Relaxed structures from a DFT study of N,N'-dimethyl-2,4-pentanediimine (enamine) adsorbed on bare Cu(111)

They can include metastable forms and reference structures, such as a clean host or a free molecule. Learned potentials proposed many of the starting structures, and made any amorphous part.

A slab (C7Cu64H14N2), relaxed in r2SCAN+rVV10 with the first 32 atoms held:
87
Lattice="10.07 0 0 -5.035 8.7209 0 0 0 30" pbc="T T F"
Cu 0 1.454 5
Cu 2.518 1.454 5
Cu 5.035 1.454 5
Cu 7.553 1.454 5
Cu -1.259 3.634 5
Cu 1.259 3.634 5
Cu 3.776 3.634 5
Cu 6.294 3.634 5
Cu -2.518 5.814 5
Cu 0 5.814 5
Cu 2.518 5.814 5
Cu 5.035 5.814 5
Cu -3.776 7.994 5
Cu -1.259 7.994 5
Cu 1.259 7.994 5
Cu 3.776 7.994 5
Cu 1.259 0.727 7.056
Cu 3.776 0.727 7.056
Cu 6.294 0.727 7.056
Cu 8.811 0.727 7.056
Cu 0 2.907 7.056
Cu 2.518 2.907 7.056
Cu 5.035 2.907 7.056
Cu 7.553 2.907 7.056
Cu -1.259 5.087 7.056
Cu 1.259 5.087 7.056
Cu 3.776 5.087 7.056
Cu 6.294 5.087 7.056
Cu -2.518 7.267 7.056
Cu 0 7.267 7.056
Cu 2.518 7.267 7.056
Cu 5.035 7.267 7.056
Cu 2.482 0.042 9.13
Cu 4.996 0.023 9.09
Cu 7.514 0.019 9.088
Cu 10.033 0.018 9.088
Cu 1.239 2.189 9.12
Cu 6.25 2.197 9.084
Cu 8.774 2.206 9.076
Cu -0.037 4.384 9.082
Cu 2.494 4.376 9.116
Cu 4.981 4.374 9.111
Cu 7.519 4.386 9.079
Cu -1.295 6.565 9.088
Cu 1.219 6.558 9.085
Cu 3.739 6.56 9.092
Cu 6.262 6.556 9.081
Cu 3.718 2.212 9.181
Cu -0.082 1.472 11.086
Cu 5.019 1.456 11.116
Cu 7.514 1.479 11.108
Cu -1.306 3.66 11.117
Cu 1.19 3.677 11.086
Cu 6.271 3.664 11.078
Cu -2.557 5.839 11.122
Cu -0.05 5.841 11.13
Cu 2.459 5.867 11.117
Cu 4.995 5.859 11.109
Cu -3.836 7.992 11.101
Cu -1.293 8 11.123
Cu 1.214 8.012 11.123
Cu 3.718 8.017 11.127
Cu 2.453 1.442 11.302
Cu 3.738 3.706 11.252
N 2.202 1.656 13.431
H 0.105 1.248 13.532
C 3.545 3.632 13.57
H 4.059 1.172 13.67
C 2.293 2.935 13.731
H 6.853 3.572 13.687
H 3.518 4.701 13.742
H -3.853 8.585 13.711
H 6.987 1.317 13.834
N 4.921 1.691 13.86
C 4.779 3.02 13.854
H 0.201 3.428 13.932
C 1.064 0.919 13.962
H 5.756 4.907 14.057
H 0.921 8.65 14.145
C 5.954 3.853 14.244
H 1.312 4.769 14.257
C 6.085 0.989 14.358
C 1.165 3.695 14.369
H 1.001 1.023 15.053
H 6.166 3.711 15.31
H 6.218 1.134 15.436
H 1.127 3.461 15.44

A slab (C7Cu64H14N2), relaxed in r2SCAN+rVV10 with the first 32 atoms held:
87
Lattice="10.07 0 0 -5.035 8.7209 0 0 0 30" pbc="T T F"
Cu 0 1.454 5
Cu 2.518 1.454 5
Cu 5.035 1.454 5
Cu 7.553 1.454 5
Cu -1.259 3.634 5
Cu 1.259 3.634 5
Cu 3.776 3.634 5
Cu 6.294 3.634 5
Cu -2.518 5.814 5
Cu 0 5.814 5
Cu 2.518 5.814 5
Cu 5.035 5.814 5
Cu -3.776 7.994 5
Cu -1.259 7.994 5
Cu 1.259 7.994 5
Cu 3.776 7.994 5
Cu 1.259 0.727 7.056
Cu 3.776 0.727 7.056
Cu 6.294 0.727 7.056
Cu 8.811 0.727 7.056
Cu 0 2.907 7.056
Cu 2.518 2.907 7.056
Cu 5.035 2.907 7.056
Cu 7.553 2.907 7.056
Cu -1.259 5.087 7.056
Cu 1.259 5.087 7.056
Cu 3.776 5.087 7.056
Cu 6.294 5.087 7.056
Cu -2.518 7.267 7.056
Cu 0 7.267 7.056
Cu 2.518 7.267 7.056
Cu 5.035 7.267 7.056
Cu 2.462 0.009 9.133
Cu 4.996 0.021 9.088
Cu 7.515 0.025 9.088
Cu 1.206 2.19 9.121
Cu 3.737 2.197 9.087
Cu 6.256 2.2 9.081
Cu 8.786 2.19 9.114
Cu -0.043 4.384 9.084
Cu 2.482 4.381 9.08
Cu 5.003 4.378 9.077
Cu 7.511 4.379 9.079
Cu -1.295 6.564 9.086
Cu 1.221 6.564 9.094
Cu 3.74 6.565 9.083
Cu 6.255 6.583 9.123
Cu 10.052 0.028 9.164
Cu 2.492 1.491 11.109
Cu 4.992 1.478 11.12
Cu 7.478 1.48 11.114
Cu -1.318 3.68 11.11
Cu 1.212 3.692 11.081
Cu 3.731 3.664 11.106
Cu 6.245 3.653 11.114
Cu -2.542 5.82 11.099
Cu -0.045 5.848 11.129
Cu 2.466 5.841 11.124
Cu 4.97 5.814 11.083
Cu -1.283 8.014 11.122
Cu 1.205 8.021 11.137
Cu 3.695 8.008 11.092
Cu -0.08 1.514 11.246
Cu -3.798 7.993 11.306
N -4.136 7.857 13.424
H 5.245 5.837 13.523
C -0.133 1.29 13.593
H 2.265 0.517 13.668
H 1.549 4.126 13.668
H -3.088 6.08 13.695
C 4.881 8.577 13.747
H 8.997 1.801 13.761
N 2.237 1.519 13.87
C 1.012 2.054 13.871
H 3.576 3.137 13.85
C 6.01 6.502 13.953
H 3.408 7.015 13.964
H 4.285 1.553 14.122
H -0.142 3.836 14.091
C 0.877 3.489 14.253
H 2.813 8.647 14.313
C 3.428 2.181 14.36
C 3.669 7.98 14.405
H 5.893 6.496 15.043
H 1.138 3.617 15.31
H 3.385 2.349 15.441
H 3.871 7.82 15.471

A slab (C7Cu64H14N2), relaxed in r2SCAN+rVV10 with the first 32 atoms held:
87
Lattice="10.07 0 0 -5.035 8.7209 0 0 0 30" pbc="T T F"
Cu 0 1.454 5
Cu 2.518 1.454 5
Cu 5.035 1.454 5
Cu 7.553 1.454 5
Cu -1.259 3.634 5
Cu 1.259 3.634 5
Cu 3.776 3.634 5
Cu 6.294 3.634 5
Cu -2.518 5.814 5
Cu 0 5.814 5
Cu 2.518 5.814 5
Cu 5.035 5.814 5
Cu -3.776 7.994 5
Cu -1.259 7.994 5
Cu 1.259 7.994 5
Cu 3.776 7.994 5
Cu 1.259 0.727 7.056
Cu 3.776 0.727 7.056
Cu 6.294 0.727 7.056
Cu 8.811 0.727 7.056
Cu 0 2.907 7.056
Cu 2.518 2.907 7.056
Cu 5.035 2.907 7.056
Cu 7.553 2.907 7.056
Cu -1.259 5.087 7.056
Cu 1.259 5.087 7.056
Cu 3.776 5.087 7.056
Cu 6.294 5.087 7.056
Cu -2.518 7.267 7.056
Cu 0 7.267 7.056
Cu 2.518 7.267 7.056
Cu 5.035 7.267 7.056
Cu 2.482 0.023 9.081
Cu 4.995 0.021 9.087
Cu 7.514 0.02 9.083
Cu 10.039 0.019 9.077
Cu 1.225 2.207 9.087
Cu 3.74 2.204 9.088
Cu 6.255 2.202 9.094
Cu 8.776 2.201 9.08
Cu -0.034 4.401 9.122
Cu 2.482 4.404 9.134
Cu 4.998 4.38 9.086
Cu 7.511 4.386 9.084
Cu -1.28 6.558 9.114
Cu 3.721 6.553 9.123
Cu 6.257 6.567 9.079
Cu 1.226 6.542 9.164
Cu -0.048 1.478 11.105
Cu 2.476 1.478 11.119
Cu 4.985 1.487 11.137
Cu 7.504 1.485 11.124
Cu -1.331 3.645 11.081
Cu 1.216 3.638 11.11
Cu 3.749 3.646 11.122
Cu 6.243 3.656 11.13
Cu -2.586 5.842 11.111
Cu 5.019 5.833 11.099
Cu -3.816 8.027 11.114
Cu -1.318 8.046 11.114
Cu 1.206 8.058 11.091
Cu 3.745 8.052 11.082
Cu -0.091 5.852 11.246
Cu 2.509 5.837 11.306
N 2.453 6.213 13.422
H 3.833 7.843 13.515
C 0.077 5.991 13.596
H -1.488 3.09 13.664
H 1.974 4.334 13.661
H 4.517 6.228 13.694
C 1.295 6.747 13.747
H -0.845 6.534 13.767
H 0.401 1.86 13.86
N 1.102 3.84 13.862
C 0.012 4.616 13.871
C 3.655 6.846 13.949
H 6.913 0.092 13.962
H 2.128 2.066 14.107
H -2.109 4.686 14.1
C -1.286 3.99 14.255
H 0.172 8.485 14.311
C 1.152 2.48 14.357
C 1.185 8.094 14.403
H 3.601 6.955 15.039
H -1.257 3.694 15.309
H 1 2.435 15.44
H 1.424 8.004 15.47

A slab (C7Cu64H14N2), relaxed in r2SCAN+rVV10 with the first 32 atoms held:
87
Lattice="10.07 0 0 -5.035 8.7209 0 0 0 30" pbc="T T F"
Cu 0 1.454 5
Cu 2.518 1.454 5
Cu 5.035 1.454 5
Cu 7.553 1.454 5
Cu -1.259 3.634 5
Cu 1.259 3.634 5
Cu 3.776 3.634 5
Cu 6.294 3.634 5
Cu -2.518 5.814 5
Cu 0 5.814 5
Cu 2.518 5.814 5
Cu 5.035 5.814 5
Cu -3.776 7.994 5
Cu -1.259 7.994 5
Cu 1.259 7.994 5
Cu 3.776 7.994 5
Cu 1.259 0.727 7.056
Cu 3.776 0.727 7.056
Cu 6.294 0.727 7.056
Cu 8.811 0.727 7.056
Cu 0 2.907 7.056
Cu 2.518 2.907 7.056
Cu 5.035 2.907 7.056
Cu 7.553 2.907 7.056
Cu -1.259 5.087 7.056
Cu 1.259 5.087 7.056
Cu 3.776 5.087 7.056
Cu 6.294 5.087 7.056
Cu -2.518 7.267 7.056
Cu 0 7.267 7.056
Cu 2.518 7.267 7.056
Cu 5.035 7.267 7.056
Cu 2.477 0.022 9.085
Cu 4.995 0.022 9.088
Cu 7.522 0.02 9.078
Cu 10.037 0.022 9.083
Cu 1.226 2.22 9.112
Cu 3.739 2.203 9.087
Cu 6.254 2.206 9.086
Cu 8.774 2.224 9.12
Cu 2.467 4.373 9.109
Cu 4.998 4.389 9.079
Cu 7.537 4.373 9.132
Cu -1.296 6.559 9.092
Cu 1.216 6.558 9.087
Cu 3.746 6.562 9.079
Cu 6.26 6.561 9.086
Cu -0.041 4.364 9.183
Cu -0.037 1.458 11.083
Cu 2.487 1.465 11.114
Cu 4.98 1.478 11.125
Cu 7.483 1.457 11.085
Cu 3.753 3.661 11.11
Cu 6.218 3.666 11.105
Cu 4.992 5.848 11.122
Cu -2.578 5.86 11.123
Cu -0.056 5.881 11.12
Cu 2.488 5.862 11.076
Cu -3.822 8.02 11.13
Cu -1.315 8.033 11.12
Cu 1.212 8.032 11.104
Cu 3.732 8.024 11.115
Cu 1.26 3.654 11.247
Cu -1.34 3.661 11.309
N -1.244 3.306 13.434
H 7.519 1.617 13.512
C 1.125 3.618 13.596
C -0.06 2.815 13.742
H 6.767 3.199 13.721
H -0.837 5.186 13.652
H 2.572 6.584 13.654
H 2.068 3.115 13.769
N 0.014 5.727 13.835
H 9.52 0.719 13.92
C 1.135 4.998 13.86
H 0.628 7.735 13.854
C 7.657 2.615 13.96
H 3.256 5.016 14.097
H -1.091 7.453 14.082
C 2.405 5.677 14.247
H 1.139 1.119 14.277
C -0.1 7.08 14.339
C 0.11 1.462 14.374
H 7.725 2.491 15.048
H 2.36 5.975 15.3
H -0.135 1.523 15.441
H 0.039 7.123 15.425

A slab (C7Cu64H14N2), relaxed in rev-vdW-DF2 with the first 32 atoms held:
87
Lattice="10.204 0 0 -5.102 8.8369 0 0 0 30.399" pbc="T T F"
Cu 0 1.473 5.066
Cu 2.551 1.473 5.066
Cu 5.102 1.473 5.066
Cu 7.653 1.473 5.066
Cu -1.276 3.682 5.066
Cu 1.276 3.682 5.066
Cu 3.826 3.682 5.066
Cu 6.378 3.682 5.066
Cu -2.551 5.891 5.066
Cu 0 5.891 5.066
Cu 2.551 5.891 5.066
Cu 5.102 5.891 5.066
Cu -3.826 8.1 5.066
Cu -1.276 8.1 5.066
Cu 1.276 8.1 5.066
Cu 3.826 8.1 5.066
Cu 1.276 0.737 7.15
Cu 3.826 0.737 7.15
Cu 6.378 0.737 7.15
Cu 8.928 0.737 7.15
Cu 0 2.946 7.15
Cu 2.551 2.946 7.15
Cu 5.102 2.946 7.15
Cu 7.653 2.946 7.15
Cu -1.276 5.155 7.15
Cu 1.276 5.155 7.15
Cu 3.826 5.155 7.15
Cu 6.378 5.155 7.15
Cu -2.551 7.364 7.15
Cu 0 7.364 7.15
Cu 2.552 7.364 7.15
Cu 5.102 7.364 7.15
Cu 5.066 0.019 9.207
Cu 7.618 0.016 9.206
Cu 10.171 0.015 9.206
Cu 1.261 2.216 9.238
Cu 6.337 2.224 9.201
Cu 8.895 2.233 9.194
Cu -0.034 4.439 9.199
Cu 2.533 4.431 9.233
Cu 5.053 4.43 9.227
Cu 7.623 4.442 9.197
Cu -1.309 6.65 9.208
Cu 1.239 6.642 9.204
Cu 3.793 6.645 9.211
Cu 6.349 6.641 9.201
Cu 2.519 0.042 9.251
Cu 3.771 2.237 9.3
Cu -0.073 1.489 11.231
Cu 1.218 3.721 11.229
Cu 6.36 3.706 11.223
Cu -3.879 8.097 11.249
Cu 5.093 1.469 11.259
Cu 7.621 1.494 11.255
Cu -1.315 3.704 11.267
Cu -2.586 5.911 11.273
Cu -0.043 5.913 11.278
Cu 2.502 5.935 11.266
Cu 5.069 5.929 11.261
Cu -1.306 8.103 11.27
Cu 1.239 8.112 11.266
Cu 3.776 8.12 11.276
Cu 3.799 3.745 11.393
Cu 2.496 1.463 11.467
N 2.26 1.694 13.641
H 0.14 1.358 13.739
C 3.677 3.625 13.81
H 4.072 1.148 13.853
H 6.987 3.437 13.88
H -3.926 8.762 13.907
C 2.397 2.975 13.953
H 3.693 4.703 13.978
H 7.031 1.145 14.074
N 4.973 1.619 14.052
C 4.89 2.959 14.08
H 0.314 3.564 14.107
C 1.094 0.989 14.168
H 5.946 4.81 14.328
H 0.815 8.628 14.32
C 6.107 3.736 14.475
H 1.487 4.85 14.505
C 6.091 0.846 14.565
C 1.285 3.774 14.582
H 1.035 1.085 15.268
H 6.345 3.55 15.537
H 6.201 0.957 15.658
H 1.199 3.515 15.653

A slab (C7Cu64H14N2), relaxed in vdW-DF2 with the first 32 atoms held:
87
Lattice="10.6168 0 0 -5.3084 9.1944 0 0 0 31.629" pbc="T T F"
Cu 0 1.533 5.271
Cu 2.655 1.533 5.271
Cu 5.308 1.533 5.271
Cu 7.963 1.533 5.271
Cu -1.327 3.831 5.271
Cu 1.327 3.831 5.271
Cu 3.981 3.831 5.271
Cu 6.636 3.831 5.271
Cu -2.655 6.13 5.271
Cu 0 6.13 5.271
Cu 2.655 6.13 5.271
Cu 5.308 6.13 5.271
Cu -3.981 8.428 5.271
Cu -1.327 8.428 5.271
Cu 1.327 8.428 5.271
Cu 3.981 8.428 5.271
Cu 1.327 0.766 7.439
Cu 3.981 0.766 7.439
Cu 6.636 0.766 7.439
Cu 9.289 0.766 7.439
Cu 0 3.065 7.439
Cu 2.655 3.065 7.439
Cu 5.308 3.065 7.439
Cu 7.963 3.065 7.439
Cu -1.327 5.363 7.439
Cu 1.327 5.363 7.439
Cu 3.981 5.363 7.439
Cu 6.636 5.363 7.439
Cu -2.655 7.662 7.439
Cu 0 7.662 7.439
Cu 2.655 7.662 7.439
Cu 5.308 7.662 7.439
Cu 2.633 0.019 9.597
Cu 5.284 0.016 9.589
Cu 7.939 0.012 9.582
Cu 10.593 0.012 9.584
Cu 1.311 2.308 9.592
Cu 3.956 2.316 9.616
Cu 6.608 2.308 9.583
Cu 9.267 2.315 9.576
Cu -0.024 4.614 9.579
Cu 2.636 4.611 9.591
Cu 5.28 4.611 9.59
Cu 7.943 4.614 9.577
Cu -1.349 6.912 9.585
Cu 1.303 6.907 9.584
Cu 3.957 6.91 9.587
Cu 6.614 6.907 9.583
Cu -0.033 1.546 11.723
Cu 7.947 1.545 11.727
Cu -1.348 3.845 11.737
Cu 6.625 3.848 11.706
Cu 1.297 3.851 11.715
Cu -2.673 6.143 11.742
Cu -0.023 6.144 11.747
Cu 5.287 6.15 11.74
Cu 2.628 6.151 11.746
Cu -4.007 8.433 11.73
Cu -1.347 8.435 11.742
Cu 1.307 8.436 11.737
Cu 3.956 8.441 11.744
Cu 2.632 1.539 11.779
Cu 5.294 1.54 11.752
Cu 3.958 3.865 11.771
H 0.416 1.347 14.529
H 7.053 3.745 14.485
H 0.538 3.616 14.698
H 7.351 1.388 14.767
H 4.377 1.196 14.923
H -3.955 9.092 14.907
N 2.505 1.645 14.953
N 5.261 1.717 14.956
H 1.053 9.143 15.008
C 2.563 2.945 15.128
C 5.091 3.062 15.104
C 3.831 3.646 15.087
C 1.226 0.951 15.159
H 3.797 4.723 15.178
C 6.49 0.989 15.306
C 6.328 3.912 15.29
H 6.067 4.969 15.298
C 1.327 3.789 15.436
H 1.562 4.853 15.441
H 0.895 1.017 16.204
H 6.83 3.671 16.233
H 6.698 1.027 16.382
H 0.916 3.521 16.415

The free adsorbate (C7H14N2), relaxed in rev-vdW-DF2:
23
C7H14N2
C 2.491 0.923 1.402
N 1.275 0.547 0.71
C 0.973 -0.724 0.598
C 1.858 -1.811 1.168
C -0.224 -1.138 -0.078
C -1.143 -0.277 -0.654
C -2.371 -0.799 -1.341
N -0.957 1.059 -0.611
C -1.848 2.048 -1.169
H 2.585 2.017 1.402
H 3.399 0.511 0.922
H 2.504 0.587 2.456
H 1.446 -2.808 0.976
H 2.869 -1.762 0.733
H 1.978 -1.688 2.256
H -0.427 -2.205 -0.145
H -2.401 -0.487 -2.397
H -2.396 -1.893 -1.303
H -3.288 -0.414 -0.868
H -0.075 1.32 -0.11
H -1.969 1.937 -2.26
H -2.853 2.014 -0.713
H -1.427 3.042 -0.977

The free adsorbate (C7H14N2), relaxed in vdW-DF2:
23
C7H14N2
C 2.552 0.912 1.439
N 1.316 0.552 0.734
C 0.995 -0.713 0.61
C 1.865 -1.838 1.172
C -0.215 -1.112 -0.075
C -1.142 -0.261 -0.654
C -2.373 -0.812 -1.341
N -0.984 1.091 -0.629
C -1.905 2.07 -1.203
H 2.65 1.998 1.443
H 3.446 0.496 0.956
H 2.554 0.57 2.482
H 1.433 -2.816 0.967
H 2.869 -1.807 0.74
H 1.982 -1.734 2.255
H -0.418 -2.171 -0.141
H -2.407 -0.515 -2.393
H -2.381 -1.898 -1.291
H -3.289 -0.44 -0.872
H -0.133 1.401 -0.148
H -2.02 1.944 -2.284
H -2.898 2.02 -0.746
H -1.498 3.063 -1.02
